Relaxed structures: RbGaAsH

Superlattices of RbGaAsH and RbInAsH were built with (0001) interfaces. Each has n planes of Ga and then n of In, and n was varied. Indices refer to the conventional cell of the ordered crystal (P63mc). Each stands free: its atoms and lattice relaxed, so the two kinds of layer share one in-plane lattice. The two pure crystals are given unstrained, in the same structure.

Rb2InGaAs2H2 (P3m1), 1 + 1 superlattice, relaxed in PBEsol (GPAW):
{"group": "P3m1", "cell": {"a": 4.205, "c": 12.681}, "sites": [["As", "1b", "1/3", "2/3", 0.3164], ["As", "1c", "2/3", "1/3", 0.8012], ["Ga", "1a", 0, 0, 0.7382], ["H", "1a", 0, 0, 0.0958], ["H", "1a", 0, 0, 0.6061], ["In", "1a", 0, 0, 0.2396], ["Rb", "1b", "1/3", "2/3", 0.9961], ["Rb", "1c", "2/3", "1/3", 0.5087]]}

Rb2InGaAs2H2 (P3m1), 1 + 1 superlattice, relaxed in r2SCAN (VASP):
{"group": "P3m1", "cell": {"a": 4.222, "c": 12.865}, "sites": [["As", "1b", "1/3", "2/3", 0.3152], ["As", "1c", "2/3", "1/3", 0.7984], ["Ga", "1a", 0, 0, 0.7372], ["H", "1a", 0, 0, 0.098], ["H", "1a", 0, 0, 0.6103], ["In", "1a", 0, 0, 0.24], ["Rb", "1b", "1/3", "2/3", 0.9944], ["Rb", "1c", "2/3", "1/3", 0.5087]]}

Rb2InGaAs2H2 (P3m1), 2 + 2 superlattice, relaxed in HSE06 (VASP):
{"group": "P3m1", "cell": {"a": 4.222, "c": 25.9}, "sites": [["As", "1b", "1/3", "2/3", 0.1537], ["As", "1b", "1/3", "2/3", 0.6526], ["As", "1c", "2/3", "1/3", 0.4109], ["As", "1c", "2/3", "1/3", 0.8954], ["Ga", "1a", 0, 0, 0.6223], ["Ga", "1a", 0, 0, 0.8651], ["H", "1a", 0, 0, 0.0459], ["H", "1a", 0, 0, 0.303], ["H", "1a", 0, 0, 0.5591], ["H", "1a", 0, 0, 0.8019], ["In", "1a", 0, 0, 0.1165], ["In", "1a", 0, 0, 0.3737], ["Rb", "1b", "1/3", "2/3", 0.5077], ["Rb", "1b", "1/3", "2/3", 0.9934], ["Rb", "1c", "2/3", "1/3", 0.2506], ["Rb", "1c", "2/3", "1/3", 0.7505]]}

Rb2InGaAs2H2 (P3m1), 2 + 2 superlattice, relaxed in PBEsol (GPAW):
{"group": "P3m1", "cell": {"a": 4.204, "c": 25.363}, "sites": [["As", "1b", "1/3", "2/3", 0.1551], ["As", "1b", "1/3", "2/3", 0.6538], ["As", "1c", "2/3", "1/3", 0.4114], ["As", "1c", "2/3", "1/3", 0.8974], ["Ga", "1a", 0, 0, 0.6223], ["Ga", "1a", 0, 0, 0.8659], ["H", "1a", 0, 0, 0.0447], ["H", "1a", 0, 0, 0.3011], ["H", "1a", 0, 0, 0.5563], ["H", "1a", 0, 0, 0.7999], ["In", "1a", 0, 0, 0.1166], ["In", "1a", 0, 0, 0.373], ["Rb", "1b", "1/3", "2/3", 0.5076], ["Rb", "1b", "1/3", "2/3", 0.9949], ["Rb", "1c", "2/3", "1/3", 0.2513], ["Rb", "1c", "2/3", "1/3", 0.7512]]}

Rb2InGaAs2H2 (P3m1), 2 + 2 superlattice, relaxed in r2SCAN (VASP):
{"group": "P3m1", "cell": {"a": 4.222, "c": 25.736}, "sites": [["As", "1b", "1/3", "2/3", 0.1538], ["As", "1b", "1/3", "2/3", 0.653], ["As", "1c", "2/3", "1/3", 0.4111], ["As", "1c", "2/3", "1/3", 0.8957], ["Ga", "1a", 0, 0, 0.6225], ["Ga", "1a", 0, 0, 0.8651], ["H", "1a", 0, 0, 0.0452], ["H", "1a", 0, 0, 0.3025], ["H", "1a", 0, 0, 0.559], ["H", "1a", 0, 0, 0.8017], ["In", "1a", 0, 0, 0.1161], ["In", "1a", 0, 0, 0.3735], ["Rb", "1b", "1/3", "2/3", 0.508], ["Rb", "1b", "1/3", "2/3", 0.9935], ["Rb", "1c", "2/3", "1/3", 0.2507], ["Rb", "1c", "2/3", "1/3", 0.7508]]}

Rb2InGaAs2H2 (P3m1), 3 + 3 superlattice, relaxed in HSE06 (VASP):
{"group": "P3m1", "cell": {"a": 4.223, "c": 38.829}, "sites": [["As", "1b", "1/3", "2/3", 0.1002], ["As", "1b", "1/3", "2/3", 0.4429], ["As", "1b", "1/3", "2/3", 0.766], ["As", "1c", "2/3", "1/3", 0.2716], ["As", "1c", "2/3", "1/3", 0.604], ["As", "1c", "2/3", "1/3", 0.9279], ["Ga", "1a", 0, 0, 0.5838], ["Ga", "1a", 0, 0, 0.7458], ["Ga", "1a", 0, 0, 0.9076], ["H", "1a", 0, 0, 0.0283], ["H", "1a", 0, 0, 0.1997], ["H", "1a", 0, 0, 0.371], ["H", "1a", 0, 0, 0.5416], ["H", "1a", 0, 0, 0.7036], ["H", "1a", 0, 0, 0.8655], ["In", "1a", 0, 0, 0.0754], ["In", "1a", 0, 0, 0.2468], ["In", "1a", 0, 0, 0.4181], ["Rb", "1b", "1/3", "2/3", 0.3362], ["Rb", "1b", "1/3", "2/3", 0.6694], ["Rb", "1b", "1/3", "2/3", 0.9933], ["Rb", "1c", "2/3", "1/3", 0.1648], ["Rb", "1c", "2/3", "1/3", 0.5074], ["Rb", "1c", "2/3", "1/3", 0.8313]]}

Rb2InGaAs2H2 (P3m1), 3 + 3 superlattice, relaxed in PBEsol (GPAW):
{"group": "P3m1", "cell": {"a": 4.205, "c": 38.015}, "sites": [["As", "1b", "1/3", "2/3", 0.1012], ["As", "1b", "1/3", "2/3", 0.4432], ["As", "1b", "1/3", "2/3", 0.767], ["As", "1c", "2/3", "1/3", 0.2723], ["As", "1c", "2/3", "1/3", 0.6047], ["As", "1c", "2/3", "1/3", 0.9294], ["Ga", "1a", 0, 0, 0.5837], ["Ga", "1a", 0, 0, 0.746], ["Ga", "1a", 0, 0, 0.9084], ["H", "1a", 0, 0, 0.0276], ["H", "1a", 0, 0, 0.1986], ["H", "1a", 0, 0, 0.3696], ["H", "1a", 0, 0, 0.5397], ["H", "1a", 0, 0, 0.702], ["H", "1a", 0, 0, 0.8643], ["In", "1a", 0, 0, 0.0755], ["In", "1a", 0, 0, 0.2466], ["In", "1a", 0, 0, 0.4176], ["Rb", "1b", "1/3", "2/3", 0.3363], ["Rb", "1b", "1/3", "2/3", 0.6696], ["Rb", "1b", "1/3", "2/3", 0.9943], ["Rb", "1c", "2/3", "1/3", 0.1653], ["Rb", "1c", "2/3", "1/3", 0.5072], ["Rb", "1c", "2/3", "1/3", 0.8319]]}

Rb2InGaAs2H2 (P3m1), 3 + 3 superlattice, relaxed in r2SCAN (VASP):
{"group": "P3m1", "cell": {"a": 4.222, "c": 38.582}, "sites": [["As", "1b", "1/3", "2/3", 0.1004], ["As", "1b", "1/3", "2/3", 0.4431], ["As", "1b", "1/3", "2/3", 0.766], ["As", "1c", "2/3", "1/3", 0.2718], ["As", "1c", "2/3", "1/3", 0.6042], ["As", "1c", "2/3", "1/3", 0.9281], ["Ga", "1a", 0, 0, 0.5838], ["Ga", "1a", 0, 0, 0.7456], ["Ga", "1a", 0, 0, 0.9077], ["H", "1a", 0, 0, 0.0279], ["H", "1a", 0, 0, 0.1994], ["H", "1a", 0, 0, 0.3707], ["H", "1a", 0, 0, 0.5415], ["H", "1a", 0, 0, 0.7033], ["H", "1a", 0, 0, 0.8654], ["In", "1a", 0, 0, 0.0753], ["In", "1a", 0, 0, 0.2467], ["In", "1a", 0, 0, 0.418], ["Rb", "1b", "1/3", "2/3", 0.3363], ["Rb", "1b", "1/3", "2/3", 0.6694], ["Rb", "1b", "1/3", "2/3", 0.9934], ["Rb", "1c", "2/3", "1/3", 0.1649], ["Rb", "1c", "2/3", "1/3", 0.5076], ["Rb", "1c", "2/3", "1/3", 0.8314]]}

RbInAsH (P63mc), relaxed in PBEsol (GPAW):
{"group": "P6_3mc", "cell": {"a": 4.319, "c": 12.694}, "sites": [["As", "2b", "1/3", "2/3", 0.3127], ["H", "2a", 0, 0, 0.0964], ["In", "2a", 0, 0, 0.24], ["Rb", "2b", "1/3", "2/3", 0.0021]]}

RbInAsH (P63mc), relaxed in r2SCAN (VASP):
{"group": "P6_3mc", "cell": {"a": 4.351, "c": 12.91}, "sites": [["As", "2b", "1/3", "2/3", 0.3107], ["H", "2a", 0, 0, 0.0987], ["In", "2a", 0, 0, 0.2402], ["Rb", "2b", "1/3", "2/3", 0.0015]]}
